Relaxed structures from a DFT study of gaseous AlMe2(OtBu); name: (tert-butoxo)dimethylaluminium

They can include metastable forms and fragments. An ion may have rearranged or come apart. Learned potentials proposed many of the starting structures.

The neutral form of AlMe2(OtBu) (1 Al, 6 C, 15 H and 1 O atoms, singlet), relaxed in ωB97X-D3(BJ):
23
pbc="F F F"
Al 1.052 1.247 -0.149
C 0.935 1.796 1.721
H 1.598 1.172 2.348
H 1.256 2.842 1.862
H -0.08 1.694 2.138
C 2.182 2.167 -1.438
H 1.776 3.168 -1.668
H 3.199 2.329 -1.042
H 2.267 1.618 -2.389
C -2.061 -0.296 0.104
C -0.753 -1.022 -0.229
C -0.175 -1.687 1.025
C -0.99 -2.068 -1.322
O 0.18 -0.082 -0.743
H -1.895 0.461 0.886
H -2.827 -1 0.468
H -2.451 0.209 -0.793
H -0.007 -0.942 1.819
H 0.787 -2.168 0.788
H -0.858 -2.456 1.419
H -1.376 -1.582 -2.231
H -0.043 -2.568 -1.577
H -1.714 -2.831 -0.995

The cation of AlMe2(OtBu) (1 Al, 6 C, 15 H and 1 O atoms, charge +1, doublet), relaxed in ωB97X-D3(BJ):
23
pbc="F F F"
Al 0.756 1.241 0.813
C 1.137 2.499 2.226
H 2.196 2.443 2.518
H 0.905 3.522 1.892
H 0.497 2.233 3.083
C 2.201 1.687 -0.793
H 1.493 1.596 -1.628
H 2.59 2.681 -0.547
H 2.857 0.826 -0.601
C -2.363 -0.84 -0.111
C -0.87 -1.07 -0.33
C -0.403 -2.378 0.302
C -0.501 -0.996 -1.809
O -0.173 0.004 0.346
H -2.603 -0.848 0.963
H -2.942 -1.637 -0.599
H -2.677 0.124 -0.539
H -0.634 -2.393 1.378
H 0.682 -2.512 0.168
H -0.913 -3.229 -0.171
H -0.809 -0.03 -2.241
H 0.583 -1.131 -1.95
H -1.013 -1.792 -2.369

The anion of AlMe2(OtBu) (1 Al, 6 C, 15 H and 1 O atoms, charge -1, doublet), relaxed in ωB97X-D3(BJ):
23
pbc="F F F"
Al 1.339 1.014 0.336
C 0.328 2.745 0.174
H -0.526 2.84 0.867
H 1.003 3.6 0.362
H -0.065 2.852 -0.859
C 3.037 1.068 -0.72
H 2.801 1.213 -1.794
H 3.694 1.9 -0.406
H 3.616 0.132 -0.632
C -1.765 -0.059 0.707
C -0.743 -1.029 0.087
C -0.385 -2.12 1.111
C -1.357 -1.682 -1.164
O 0.417 -0.36 -0.307
H -1.338 0.412 1.608
H -2.697 -0.58 0.989
H -2.007 0.742 -0.009
H 0.082 -1.656 1.995
H 0.346 -2.816 0.67
H -1.274 -2.692 1.433
H -1.611 -0.905 -1.903
H -0.622 -2.362 -1.624
H -2.27 -2.256 -0.923
